Relaxed structures: In0.3125Al0.125Ga0.5625As/In0.4375Al0.5Ga0.0625P on In0.375Al0.625As(001)

Each layer is strained to the substrate's lattice, and an alloy is one quasirandom cell.

Bulk In0.4375Al0.5Ga0.0625P, strained in its (001) plane (8 Al, 1 Ga, 7 In and 16 P atoms), relaxed in r2SCAN+rVV10:
32
Lattice="8.235 0 0 0 8.235 0 0 0 10.8787" pbc="T T T"
Al 4.149 4.144 0.728
Al 8.203 4.148 0.726
Al 4.153 8.199 0.748
In 8.202 8.197 0.737
P 2.059 4.232 1.927
P 6.175 4.118 2.04
P 2.158 8.127 2.068
P 6.079 0 2.181
In 2.076 2.112 3.372
Al 6.16 2.109 3.382
Al 2.076 6.127 3.362
Al 6.159 6.127 3.371
P 4.117 6.061 4.643
P 8.233 6.082 4.614
P 8.126 2.156 4.727
P 4.229 2.165 4.758
Ga 8.197 4.154 6.047
Al 4.144 4.149 6.061
In 4.154 8.197 6.067
In 8.198 8.202 6.065
P 2.063 4.121 7.28
P 6.16 4.234 7.394
P 2.058 0.003 7.479
P 6.177 8.131 7.595
In 2.079 2.118 8.867
In 6.157 2.117 8.87
In 2.079 6.122 8.865
Al 6.163 6.13 8.866
P 8.128 6.06 10.203
P 0.002 2.166 10.319
P 4.232 6.161 10.292
P 4.118 2.063 10.407

A superlattice of the two layers (16 Al, 24 As, 14 Ga, 18 In and 24 P atoms), relaxed in r2SCAN:
96
Lattice="8.235 0 0 0 8.235 0 0 0 33.5977" pbc="T T T"
Ga 8.198 4.16 0.579
In 8.2 8.2 0.636
Ga 4.156 4.15 0.672
Ga 4.164 8.195 0.674
As 2.025 4.122 1.93
As 6.212 4.225 2.064
As 2.15 8.234 2.053
As 6.096 8.119 2.188
In 2.04 2.103 3.575
In 6.193 2.094 3.589
In 2.04 6.135 3.582
Ga 6.182 6.128 3.622
As 4.112 2.162 5.132
As 4.196 6.063 5.057
As 8.147 6.174 5.134
As 0.003 2.048 5.214
Ga 4.129 4.13 6.545
Ga 8.222 4.127 6.548
In 4.127 8.212 6.55
Al 8.22 8.214 6.562
As 2.07 4.123 7.923
As 6.164 4.115 7.939
As 1.959 8.22 8.027
As 6.27 8.231 8.044
Al 2.053 2.083 9.354
Ga 6.18 2.089 9.36
Ga 2.054 6.138 9.352
Ga 6.18 6.14 9.356
As 4.127 2.051 10.746
As 8.227 2.168 10.723
As 8.233 6.068 10.71
As 4.117 6.175 10.731
Ga 4.127 4.125 12.118
Ga 4.136 8.218 12.149
Ga 8.218 4.129 12.19
In 8.217 8.226 12.175
As 2.085 4.116 13.492
As 2.167 0.006 13.588
As 6.14 4.192 13.563
As 6.07 8.148 13.664
In 2.115 2.091 15.134
In 6.122 2.083 15.128
In 2.109 6.149 15.123
Ga 6.122 6.14 15.08
As 8.12 6.082 16.506
As 0 2.15 16.645
As 4.234 6.173 16.663
As 4.121 2.053 16.804
Al 8.198 4.158 18.023
Al 4.151 4.152 18.067
Al 4.156 8.195 18.111
In 8.198 8.192 18.057
P 2.048 4.244 19.249
P 6.184 4.126 19.369
P 2.149 8.123 19.409
P 6.088 0 19.527
In 2.07 2.119 20.701
Al 6.164 2.115 20.718
Al 2.071 6.128 20.701
Al 6.163 6.129 20.713
P 4.117 6.061 21.979
P 8.233 6.084 21.956
P 4.228 2.17 22.089
P 8.126 2.16 22.064
Al 4.143 4.151 23.398
Ga 8.197 4.157 23.384
In 4.153 8.2 23.406
In 8.199 8.206 23.405
P 2.062 4.124 24.617
P 6.161 4.236 24.731
P 2.057 0.008 24.822
P 6.179 8.134 24.938
In 2.075 2.127 26.208
In 6.163 2.124 26.212
In 2.075 6.122 26.206
Al 6.167 6.129 26.207
P 8.127 6.052 27.557
P 4.232 6.159 27.623
P 4.118 2.07 27.738
P 0.003 2.178 27.674
Al 4.147 4.147 28.943
Al 4.152 8.202 28.945
Al 8.203 4.151 28.982
In 8.202 8.2 28.953
P 2.081 4.231 30.173
P 6.148 4.12 30.282
P 2.168 8.127 30.267
P 6.068 0.002 30.376
In 2.109 2.091 31.598
Al 6.138 2.09 31.601
Al 2.104 6.148 31.584
Al 6.138 6.15 31.587
P 8.234 6.094 32.773
P 8.126 2.149 32.892
P 4.127 6.159 32.923
P 4.239 2.067 33.04
